Relaxed structures: P21/m ZrS3(001) on P4/nmm WO3(001)

3 cells of ZrS3(001) on 2 of WO3(001), with [100] along [100]; the film is strained by +3.1% and −2.8% in the plane and +0.6% along its normal. The learned potential PET-MAD placed the film on the substrate, for up to three pairs of terminations. DFT then relaxed up to 6 Å on each side of the interface, with the rest of the substrate held and the rest of the film rigid, and the same atoms of each slab alone.

The interface (72 O, 54 S, 24 W and 18 Zr atoms), relaxed in r2SCAN+rVV10:
168
Lattice="5.3025 0 0 0 10.6049 0 0 0 64" pbc="T T F"
O 0 2.65 6.966
O 0 7.953 6.966
W 0.006 2.653 8.651
W 0.006 7.955 8.651
O 1.351 1.299 8.925
O 3.949 1.298 8.927
O 1.346 4.006 8.915
O 3.942 3.998 8.916
O 1.351 6.601 8.925
O 3.949 6.601 8.927
O 1.346 9.309 8.915
O 3.942 9.301 8.916
W 2.656 0.001 9.342
W 2.656 5.304 9.342
O 5.3 2.655 10.973
O 5.3 7.958 10.973
O 2.653 5.3 11.059
O 2.653 10.602 11.059
W 0 2.651 12.728
W 0 7.954 12.728
O 1.326 1.326 12.985
O 3.977 1.326 12.985
O 1.326 3.977 12.985
O 3.977 3.977 12.985
O 1.326 6.628 12.985
O 3.977 6.628 12.985
O 1.326 9.279 12.985
O 3.977 9.279 12.985
W 2.651 0 13.241
W 2.651 5.302 13.241
O 0 2.651 14.895
O 0 7.954 14.895
O 2.651 0 14.994
O 2.651 5.302 14.994
W 0 2.651 16.648
W 0 7.954 16.648
O 1.326 1.326 16.905
O 3.977 1.326 16.905
O 1.326 3.977 16.905
O 3.977 3.977 16.905
O 1.326 6.628 16.905
O 3.977 6.628 16.905
O 1.326 9.279 16.905
O 3.977 9.279 16.905
W 2.651 0 17.162
W 2.651 5.302 17.162
O 0 2.651 18.816
O 0 7.954 18.816
O 2.651 0 18.915
O 2.651 5.302 18.915
W 0 2.651 20.569
W 0 7.954 20.569
O 1.326 1.326 20.825
O 3.977 1.326 20.825
O 1.326 3.977 20.825
O 3.977 3.977 20.825
O 1.326 6.628 20.825
O 3.977 6.628 20.825
O 1.326 9.279 20.825
O 3.977 9.279 20.825
W 2.651 0 21.082
W 2.651 5.302 21.082
O 0 2.651 22.736
O 0 7.954 22.736
O 2.651 0 22.835
O 2.651 5.302 22.835
W 0 2.651 24.489
W 0 7.954 24.489
O 1.326 1.326 24.746
O 3.977 1.326 24.746
O 1.326 3.977 24.746
O 3.977 3.977 24.746
O 1.326 6.628 24.746
O 3.977 6.628 24.746
O 1.326 9.279 24.746
O 3.977 9.279 24.746
W 2.651 -0.001 25.033
W 2.651 5.303 25.033
O 0 2.653 26.701
O 0 7.957 26.654
O 2.651 0.01 26.777
O 2.652 5.291 26.777
W 0.002 2.648 28.426
W 0.002 7.951 28.377
O 1.306 1.359 28.85
O 1.304 6.661 28.779
O 4.008 6.652 28.781
O 1.289 9.265 28.788
O 3.999 9.253 28.788
O 4.003 1.35 28.851
O 3.997 3.95 28.857
O 1.293 3.961 28.854
W 2.654 5.309 29.091
W 2.654 10.589 29.093
O 2.651 5.409 30.773
O 2.651 10.509 30.775
S 1.043 7.968 33.117
S 4.269 7.968 33.118
S 1.04 0.92 33.167
S 4.271 0.919 33.167
S 1.041 4.412 33.168
S 4.271 4.412 33.167
Zr 0.005 6.2 34.731
Zr 0.005 9.736 34.73
Zr 0.004 2.666 34.776
S 2.655 2.666 35.593
S 2.656 6.202 35.578
S 2.656 9.734 35.578
S 0.005 0.882 36.639
S 0.005 4.449 36.639
S 0.005 7.968 36.618
Zr 2.656 0.897 37.467
Zr 2.656 4.432 37.467
Zr 2.656 7.967 37.467
S 1.624 2.677 39.073
S 3.696 2.658 39.061
S 1.624 6.212 39.073
S 3.696 6.193 39.061
S 1.624 9.747 39.073
S 3.696 9.728 39.061
S 3.061 0.901 42.141
S 5.132 0.888 42.121
S 3.061 4.436 42.141
S 5.132 4.423 42.121
S 3.061 7.971 42.141
S 5.132 7.958 42.121
Zr 4.104 2.662 43.733
Zr 4.104 6.197 43.733
Zr 4.104 9.732 43.733
S 1.452 2.665 44.577
S 1.452 6.2 44.577
S 1.452 9.736 44.577
S 4.104 0.896 45.617
S 4.104 4.431 45.617
S 4.104 7.966 45.617
Zr 1.454 0.897 46.464
Zr 1.454 4.432 46.464
Zr 1.454 7.967 46.464
S 0.422 2.677 48.07
S 2.495 2.658 48.058
S 0.422 6.212 48.07
S 2.495 6.193 48.058
S 0.422 9.747 48.07
S 2.495 9.728 48.058
S 1.859 0.901 51.138
S 3.93 0.888 51.117
S 1.859 4.436 51.138
S 3.93 4.423 51.117
S 1.859 7.971 51.138
S 3.93 7.958 51.117
Zr 2.902 2.662 52.729
Zr 2.902 6.197 52.729
Zr 2.902 9.732 52.729
S 0.254 2.66 53.582
S 0.254 6.196 53.582
S 0.254 9.73 53.582
S 2.904 0.895 54.607
S 2.904 4.429 54.607
S 2.904 7.965 54.607
Zr 0.253 0.894 55.464
Zr 0.253 4.429 55.464
Zr 0.253 7.964 55.464
S 1.286 2.655 57.072
S 4.516 2.666 57.066
S 1.286 6.19 57.072
S 4.516 6.201 57.066
S 1.286 9.725 57.072
S 4.516 9.736 57.066

The strained slab of P21/m ZrS3(001) alone (54 S and 18 Zr atoms), relaxed in r2SCAN+rVV10:
72
Lattice="5.3025 0 0 0 10.6049 0 0 0 38.4" pbc="T T F"
S 1.045 0.897 7.246
S 4.274 0.9 7.249
S 1.045 4.432 7.246
S 4.274 4.435 7.249
S 1.045 7.967 7.246
S 4.274 7.97 7.249
Zr 0.009 2.666 8.845
Zr 0.009 6.201 8.845
Zr 0.009 9.736 8.845
S 2.66 2.666 9.685
S 2.66 6.201 9.685
S 2.66 9.736 9.685
S 0.009 0.898 10.732
S 0.009 4.433 10.732
S 0.009 7.968 10.732
Zr 2.659 0.897 11.57
Zr 2.659 4.433 11.57
Zr 2.659 7.968 11.57
S 1.628 2.677 13.176
S 3.7 2.659 13.164
S 1.628 6.212 13.176
S 3.7 6.194 13.164
S 1.628 9.747 13.176
S 3.7 9.729 13.164
S 3.064 0.901 16.244
S 5.136 0.889 16.224
S 3.064 4.436 16.244
S 5.136 4.424 16.224
S 3.064 7.971 16.244
S 5.136 7.959 16.224
Zr 4.107 2.662 17.835
Zr 4.107 6.197 17.835
Zr 4.107 9.732 17.835
S 1.456 2.666 18.68
S 1.456 6.201 18.68
S 1.456 9.736 18.68
S 4.108 0.896 19.72
S 4.108 4.431 19.72
S 4.108 7.966 19.72
Zr 1.458 0.897 20.567
Zr 1.458 4.433 20.567
Zr 1.458 7.968 20.567
S 0.426 2.677 22.173
S 2.498 2.659 22.161
S 0.426 6.212 22.173
S 2.498 6.194 22.161
S 0.426 9.747 22.173
S 2.498 9.729 22.161
S 1.863 0.901 25.241
S 3.934 0.889 25.22
S 1.863 4.436 25.241
S 3.934 4.424 25.22
S 1.863 7.971 25.241
S 3.934 7.959 25.22
Zr 2.906 2.662 26.832
Zr 2.906 6.197 26.832
Zr 2.906 9.732 26.832
S 0.257 2.661 27.685
S 0.257 6.196 27.685
S 0.257 9.731 27.685
S 2.907 0.895 28.71
S 2.907 4.43 28.71
S 2.907 7.965 28.71
Zr 0.257 0.894 29.567
Zr 0.257 4.429 29.567
Zr 0.257 7.964 29.567
S 1.289 2.655 31.175
S 4.52 2.666 31.169
S 1.289 6.19 31.175
S 4.52 6.201 31.169
S 1.289 9.725 31.175
S 4.52 9.736 31.169
